Relaxed crystal structures

NaCaTa2O6 (Cmmm), relaxed in r2SCAN+rVV10:
{"group": "Cmmm", "cell": {"a": 7.745, "b": 7.771, "c": 3.989}, "sites": [["Na", "2a", 0, 0, 0], ["Ca", "2b", 0.5, 0, 0], ["Ta", "4f", 0.25, 0.25, 0.5], ["O", "4e", 0.25, 0.25, 0], ["O", "4h", 0.3133, 0, 0.5], ["O", "4j", 0, 0.1963, 0.5]]}

TaO2 (P42/mnm), relaxed in r2SCAN+rVV10:
{"group": "P4_2/mnm", "cell": {"a": 4.954, "c": 2.846}, "sites": [["Ta", "2a", 0, 0, 0], ["O", "4f", 0.2848, 0.2848, 0]]}

Ca4O3 (R-3m), relaxed in r2SCAN+rVV10:
{"group": "R-3m", "cell": {"a": 3.438, "c": 34.198}, "sites": [["O", "3a", 0, 0, 0], ["Ca", "6c", 0, 0, 0.3732], ["O", "6c", 0, 0, 0.7467], ["Ca", "6c", 0, 0, 0.1201]]}

Na5O2 (R-3m), relaxed in r2SCAN+rVV10:
{"group": "R-3m", "cell": {"a": 3.791, "c": 30.36}, "sites": [["Na", "3a", 0, 0, 0], ["O", "6c", 0, 0, 0.1138], ["Na", "6c", 0, 0, 0.1932], ["Na", "6c", 0, 0, 0.4204]]}

CaTaO3 (Cmcm), relaxed in r2SCAN+rVV10:
{"group": "Cmcm", "cell": {"a": 2.986, "b": 10.38, "c": 7.457}, "sites": [["Ca", "4c", 0, 0.2522, 0.25], ["Ta", "4a", 0, 0, 0], ["O", "4c", 0, 0.9323, 0.25], ["O", "8f", 0, 0.6342, 0.0613]]}

Na2Ta3O6 (P-62m), relaxed in r2SCAN+rVV10:
{"group": "P-62m", "cell": {"a": 5.079, "c": 5.827}, "sites": [["Ta", "3f", 0.3258, 0, 0], ["O", "6i", 0.6608, 0, 0.2151], ["Na", "2d", "1/3", "2/3", 0.5]]}

Ta4O5 (Cmmm), relaxed in r2SCAN+rVV10:
{"group": "Cmmm", "cell": {"a": 4.201, "b": 12.668, "c": 4.099}, "sites": [["Ta", "2b", 0.5, 0, 0], ["Ta", "2d", 0, 0, 0.5], ["Ta", "4i", 0, 0.1574, 0], ["O", "2c", 0.5, 0, 0.5], ["O", "4i", 0, 0.3316, 0], ["O", "4j", 0, 0.1638, 0.5]]}

NaTa2O5 (Cmmm), relaxed in r2SCAN+rVV10:
{"group": "Cmmm", "cell": {"a": 4.054, "b": 12.235, "c": 3.896}, "sites": [["Na", "2c", 0.5, 0, 0.5], ["Ta", "4i", 0, 0.1588, 0], ["O", "2a", 0, 0, 0], ["O", "4i", 0, 0.336, 0], ["O", "4j", 0, 0.1561, 0.5]]}

NaTa2O4N (Cmmm), relaxed in r2SCAN+rVV10:
{"group": "Cmmm", "cell": {"a": 3.859, "b": 13.149, "c": 3.912}, "sites": [["Na", "2c", 0.5, 0, 0.5], ["Ta", "4i", 0, 0.1455, 0], ["N", "2a", 0, 0, 0], ["O", "4i", 0, 0.3196, 0], ["O", "4j", 0, 0.1512, 0.5]]}

TaO2 (P21/c), relaxed in r2SCAN+rVV10:
{"group": "P2_1/c", "cell": {"a": 5.946, "b": 4.837, "c": 5.672, "beta": 121.6}, "sites": [["Ta", "4e", 0.2312, 0.9783, 0.0119], ["O", "4e", 0.1271, 0.23, 0.2211], ["O", "4e", 0.406, 0.6973, 0.2974]]}

TaO2 (P-421m), relaxed in r2SCAN+rVV10:
{"group": "P-42_1m", "cell": {"a": 4.873, "c": 5.886}, "sites": [["Ta", "2c", 0, 0.5, 0.129], ["Ta", "2c", 0, 0.5, 0.592], ["O", "4e", 0.2928, 0.7928, 0.1309], ["O", "4e", 0.2776, 0.7776, 0.6458]]}

NaCaTa2O6 (Amm2), relaxed in r2SCAN+rVV10:
{"group": "Amm2", "cell": {"a": 7.454, "b": 3, "c": 10.307}, "sites": [["Na", "2a", 0, 0, 0.252], ["Ca", "2b", 0.5, 0, 0.7422], ["Ta", "4c", 0.2473, 0, -0.0033], ["O", "2a", 0, 0, 0.933], ["O", "2b", 0.5, 0, 0.0659], ["O", "4c", 0.1987, 0, 0.625], ["O", "4c", 0.3156, 0, 0.3693]]}

NaO2 (Pnnm), relaxed in r2SCAN+rVV10:
{"group": "Pnnm", "cell": {"a": 4.326, "b": 5.516, "c": 3.231}, "sites": [["Na", "2a", 0, 0, 0], ["O", "4g", 0.111, 0.4163, 0]]}
